Relaxed surfaces of VMn8Si2B9 (Cmcm)

Miller indices refer to the conventional cell with roughly a = 3.0 Å, b = 79.0 Å, c = 2.9 Å. A slab's termination, or an adsorbate's site, needn't be the most stable one. Unless it was free, the lattice is the bulk crystal's, which may come from another functional.

A (010) slab with Mn2Si4 beyond the crystal's formula (18 B, 18 Mn, 8 Si and 2 V atoms, net moment 27.4 μB), relaxed in r2SCAN:
46
Lattice="2.9421 0 0 0 2.978 0 0 0 60.4089" pbc="T T F"
Si 2.207 0 7.191
Mn 0.736 1.489 8.669
Si 2.207 0 9.743
Si 0.736 1.489 11.129
Mn 2.207 0 12.259
Si 0.736 1.489 13.615
Mn 2.207 0 15.076
B 0.736 1.489 15.684
B 2.207 1.489 16.597
V 0.736 0 17.46
B 2.207 1.489 18.331
B 0.736 1.489 19.282
Mn 2.207 0 19.855
Mn 0.736 1.489 21.473
B 2.207 0 22.056
B 0.736 0 23.1
Mn 2.207 1.489 23.677
Mn 0.736 0 25.291
B 2.207 1.489 25.871
B 0.736 1.489 26.913
Mn 2.207 0 27.491
Mn 0.736 1.489 29.105
B 2.207 0 29.683
B 0.736 0 30.726
Mn 2.207 1.489 31.304
Mn 0.736 0 32.918
B 2.207 1.489 33.496
B 0.736 1.489 34.538
Mn 2.207 0 35.118
Mn 0.736 1.489 36.732
B 2.207 0 37.309
B 0.736 0 38.353
Mn 2.207 1.489 38.936
Mn 0.736 0 40.554
B 2.207 1.489 41.127
B 0.736 1.489 42.077
V 2.207 0 42.949
B 0.736 1.489 43.812
B 2.207 1.489 44.725
Mn 0.736 0 45.333
Si 2.207 1.489 46.794
Mn 0.736 0 48.15
Si 2.207 1.489 49.28
Si 0.736 0 50.666
Mn 2.207 1.489 51.74
Si 0.736 0 53.218

A (010) slab with Si2 beyond the crystal's formula (36 B, 32 Mn, 10 Si and 4 V atoms, net moment 58 μB), relaxed in r2SCAN:
82
Lattice="2.9421 0 0 0 5.9561 0 0 0 55.4392" pbc="T T F"
Si 2.207 0 7.278
Si 0.736 1.557 8.597
Si 0.736 4.399 8.597
Mn 2.207 0 9.805
Mn 2.207 2.978 9.817
Si 0.736 1.487 11.088
Si 0.736 4.469 11.088
Mn 2.207 0 12.606
Mn 2.207 2.978 12.601
B 0.736 1.49 13.185
B 0.736 4.466 13.185
B 2.207 1.489 14.108
B 2.207 4.467 14.108
V 0.736 0 14.98
V 0.736 2.978 14.979
B 2.207 1.489 15.846
B 2.207 4.467 15.846
B 0.736 1.489 16.796
B 0.736 4.467 16.796
Mn 2.207 0 17.371
Mn 2.207 2.978 17.37
Mn 0.736 1.489 18.99
Mn 0.736 4.467 18.99
B 2.207 0 19.572
B 2.207 2.978 19.572
B 0.736 0 20.616
B 0.736 2.978 20.616
Mn 2.207 1.489 21.193
Mn 2.207 4.467 21.193
Mn 0.736 0 22.807
Mn 0.736 2.978 22.807
B 2.207 1.489 23.386
B 2.207 4.467 23.386
B 0.736 1.489 24.428
B 0.736 4.467 24.428
Mn 2.207 0 25.007
Mn 2.207 2.978 25.007
Mn 0.736 1.489 26.621
Mn 0.736 4.467 26.621
B 2.207 0 27.198
B 2.207 2.978 27.198
B 0.736 0 28.241
B 0.736 2.978 28.241
Mn 2.207 1.489 28.819
Mn 2.207 4.467 28.819
Mn 0.736 0 30.433
Mn 0.736 2.978 30.433
B 2.207 1.489 31.011
B 2.207 4.467 31.011
B 0.736 1.489 32.053
B 0.736 4.467 32.053
Mn 2.207 0 32.632
Mn 2.207 2.978 32.632
Mn 0.736 1.489 34.247
Mn 0.736 4.467 34.247
B 2.207 0 34.823
B 2.207 2.978 34.823
B 0.736 0 35.867
B 0.736 2.978 35.867
Mn 2.207 1.489 36.449
Mn 2.207 4.467 36.449
Mn 0.736 0 38.069
Mn 0.736 2.978 38.069
B 2.207 1.489 38.643
B 2.207 4.467 38.643
B 0.736 1.489 39.593
B 0.736 4.467 39.593
V 2.207 0 40.46
V 2.207 2.978 40.459
B 0.736 1.489 41.331
B 0.736 4.467 41.331
B 2.207 1.488 42.254
B 2.207 4.468 42.254
Mn 0.736 0 42.838
Mn 0.736 2.978 42.833
Si 2.207 1.491 44.351
Si 2.207 4.465 44.351
Mn 0.736 0 45.622
Mn 0.736 2.978 45.634
Si 2.207 1.421 46.842
Si 2.207 4.535 46.842
Si 0.736 2.978 48.162

A (010) slab (18 B, 16 Mn, 4 Si and 2 V atoms, net moment 28.4 μB), relaxed in r2SCAN:
40
Lattice="2.9421 0 0 0 2.978 0 0 0 52.6846" pbc="T T F"
Si 0.736 0 7.26
Mn 2.207 1.489 8.401
Si 0.736 0 9.718
Mn 2.207 1.489 11.217
B 0.736 0 11.81
B 2.207 0 12.729
V 0.736 1.489 13.598
B 2.207 0 14.466
B 0.736 0 15.416
Mn 2.207 1.489 15.99
Mn 0.736 0 17.61
B 2.207 1.489 18.193
B 0.736 1.489 19.237
Mn 2.207 0 19.814
Mn 0.736 1.489 21.428
B 2.207 0 22.008
B 0.736 0 23.05
Mn 2.207 1.489 23.628
Mn 0.736 0 25.243
B 2.207 1.489 25.821
B 0.736 1.489 26.864
Mn 2.207 0 27.442
Mn 0.736 1.489 29.056
B 2.207 0 29.634
B 0.736 0 30.676
Mn 2.207 1.489 31.256
Mn 0.736 0 32.871
B 2.207 1.489 33.448
B 0.736 1.489 34.491
Mn 2.207 0 35.074
Mn 0.736 1.489 36.694
B 2.207 0 37.268
B 0.736 0 38.219
V 2.207 1.489 39.087
B 0.736 0 39.955
B 2.207 0 40.875
Mn 0.736 1.489 41.468
Si 2.207 0 42.967
Mn 0.736 1.489 44.283
Si 2.207 0 45.425

A (010) slab with B9Mn6V beyond the crystal's formula (36 B, 30 Mn, 6 Si and 4 V atoms, net moment 58.6 μB), relaxed in r2SCAN:
76
Lattice="2.9421 0 0 0 2.978 0 0 0 87.2168" pbc="T T F"
Si 0.736 0 7.195
Mn 2.207 1.489 8.717
B 0.736 0 9.339
B 2.207 0 10.262
V 0.736 1.489 11.133
B 2.207 0 11.998
B 0.736 0 12.949
Mn 2.207 1.489 13.514
Mn 0.736 0 15.136
B 2.207 1.489 15.718
B 0.736 1.489 16.762
Mn 2.207 0 17.337
Mn 0.736 1.489 18.951
B 2.207 0 19.531
B 0.736 0 20.573
Mn 2.207 1.489 21.151
Mn 0.736 0 22.765
B 2.207 1.489 23.343
B 0.736 1.489 24.385
Mn 2.207 0 24.963
Mn 0.736 1.489 26.577
B 2.207 0 27.155
B 0.736 0 28.197
Mn 2.207 1.489 28.776
Mn 0.736 0 30.39
B 2.207 1.489 30.966
B 0.736 1.489 32.01
Mn 2.207 0 32.593
Mn 0.736 1.489 34.211
B 2.207 0 34.783
B 0.736 0 35.733
V 2.207 1.489 36.606
B 0.736 0 37.467
B 2.207 0 38.376
Mn 0.736 1.489 38.994
Si 2.207 0 40.437
Mn 0.736 1.489 41.808
Si 2.207 0 42.921
Si 0.736 1.489 44.296
Mn 2.207 0 45.408
Si 0.736 1.489 46.78
Mn 2.207 0 48.222
B 0.736 1.489 48.841
B 2.207 1.489 49.749
V 0.736 0 50.611
B 2.207 1.489 51.483
B 0.736 1.489 52.434
Mn 2.207 0 53.006
Mn 0.736 1.489 54.624
B 2.207 0 55.207
B 0.736 0 56.251
Mn 2.207 1.489 56.827
Mn 0.736 0 58.44
B 2.207 1.489 59.02
B 0.736 1.489 60.062
Mn 2.207 0 60.64
Mn 0.736 1.489 62.254
B 2.207 0 62.832
B 0.736 0 63.874
Mn 2.207 1.489 64.452
Mn 0.736 0 66.066
B 2.207 1.489 66.644
B 0.736 1.489 67.685
Mn 2.207 0 68.265
Mn 0.736 1.489 69.88
B 2.207 0 70.455
B 0.736 0 71.499
Mn 2.207 1.489 72.081
Mn 0.736 0 73.703
B 2.207 1.489 74.267
B 0.736 1.489 75.219
V 2.207 0 76.084
B 0.736 1.489 76.955
B 2.207 1.489 77.878
Mn 0.736 0 78.499
Si 2.207 1.489 80.022

A (010) slab with B10Mn10 beyond the crystal's formula (28 B, 26 Mn, 4 Si and 2 V atoms, net moment 52.9 μB), relaxed in r2SCAN:
60
Lattice="2.9421 0 0 0 2.978 0 0 0 71.5248" pbc="T T F"
Mn 0.736 0 7.163
B 2.207 1.489 7.833
B 0.736 1.489 8.85
Mn 2.207 0 9.447
Mn 0.736 1.489 11.067
B 2.207 0 11.651
B 0.736 0 12.692
Mn 2.207 1.489 13.274
Mn 0.736 0 14.891
B 2.207 1.489 15.47
B 0.736 1.489 16.514
Mn 2.207 0 17.094
Mn 0.736 1.489 18.709
B 2.207 0 19.288
B 0.736 0 20.33
Mn 2.207 1.489 20.912
Mn 0.736 0 22.528
B 2.207 1.489 23.104
B 0.736 1.489 24.149
Mn 2.207 0 24.733
Mn 0.736 1.489 26.353
B 2.207 0 26.926
B 0.736 0 27.878
V 2.207 1.489 28.751
B 0.736 0 29.613
B 2.207 0 30.523
Mn 0.736 1.489 31.141
Si 2.207 0 32.586
Mn 0.736 1.489 33.96
Si 2.207 0 35.073
Si 0.736 1.489 36.452
Mn 2.207 0 37.565
Si 0.736 1.489 38.939
Mn 2.207 0 40.383
B 0.736 1.489 41.002
B 2.207 1.489 41.912
V 0.736 0 42.774
B 2.207 1.489 43.647
B 0.736 1.489 44.599
Mn 2.207 0 45.172
Mn 0.736 1.489 46.792
B 2.207 0 47.376
B 0.736 0 48.421
Mn 2.207 1.489 48.997
Mn 0.736 0 50.613
B 2.207 1.489 51.195
B 0.736 1.489 52.237
Mn 2.207 0 52.816
Mn 0.736 1.489 54.431
B 2.207 0 55.011
B 0.736 0 56.055
Mn 2.207 1.489 56.634
Mn 0.736 0 58.251
B 2.207 1.489 58.832
B 0.736 1.489 59.874
Mn 2.207 0 60.458
Mn 0.736 1.489 62.078
B 2.207 0 62.675
B 0.736 0 63.691
Mn 2.207 1.489 64.362

A (010) slab (36 B, 32 Mn, 8 Si and 4 V atoms, net moment 59.7 μB), relaxed in r2SCAN with the first 64 atoms held:
80
Lattice="4.1862 0 0 0.0509 4.1859 0 0 0 54.0619" pbc="T T F"
Mn 3.669 0.523 12.254
Mn 1.602 2.616 12.254
Si 1.576 0.523 13.627
Si 3.695 2.616 13.627
Mn 3.669 0.523 15.07
Mn 1.602 2.616 15.07
B 1.576 0.523 15.688
B 3.695 2.616 15.688
B 0.542 1.57 16.598
B 2.661 3.663 16.598
V 2.635 1.57 17.459
V 0.568 3.663 17.459
B 0.542 1.57 18.332
B 2.661 3.663 18.332
B 1.576 0.523 19.283
B 3.695 2.616 19.283
Mn 3.669 0.523 19.855
Mn 1.602 2.616 19.855
Mn 1.576 0.523 21.473
Mn 3.695 2.616 21.473
B 3.669 0.523 22.056
B 1.602 2.616 22.056
B 2.635 1.57 23.1
B 0.568 3.663 23.1
Mn 0.542 1.57 23.676
Mn 2.661 3.663 23.676
Mn 2.635 1.57 25.291
Mn 0.568 3.663 25.291
B 0.542 1.57 25.871
B 2.661 3.663 25.871
B 1.576 0.523 26.913
B 3.695 2.616 26.913
Mn 3.669 0.523 27.49
Mn 1.602 2.616 27.49
Mn 1.576 0.523 29.105
Mn 3.695 2.616 29.105
B 3.669 0.523 29.683
B 1.602 2.616 29.683
B 2.635 1.57 30.726
B 0.568 3.663 30.726
Mn 0.542 1.57 31.303
Mn 2.661 3.663 31.303
Mn 2.635 1.57 32.918
Mn 0.568 3.663 32.918
B 0.542 1.57 33.496
B 2.661 3.663 33.496
B 1.576 0.523 34.538
B 3.695 2.616 34.538
Mn 3.669 0.523 35.118
Mn 1.602 2.616 35.118
Mn 1.576 0.523 36.732
Mn 3.695 2.616 36.732
B 3.669 0.523 37.309
B 1.602 2.616 37.309
B 2.635 1.57 38.353
B 0.568 3.663 38.353
Mn 0.542 1.57 38.936
Mn 2.661 3.663 38.936
Mn 2.635 1.57 40.554
Mn 0.568 3.663 40.554
B 0.542 1.57 41.126
B 2.661 3.663 41.126
B 1.576 0.523 42.077
B 3.695 2.616 42.077
Si 3.667 0.521 7.489
Mn 1.575 0.523 8.693
Mn 3.694 2.615 8.693
Si 1.601 2.616 9.635
Si 3.669 0.523 9.811
Si 1.576 0.523 11.114
Si 3.695 2.616 11.114
V 3.667 0.521 42.938
V 1.604 2.619 42.939
B 1.571 0.529 43.814
B 3.7 2.611 43.814
B 0.543 1.57 44.734
B 2.661 3.663 44.702
Mn 2.636 1.57 45.41
Mn 0.568 3.663 45.41
Si 2.661 3.663 46.802
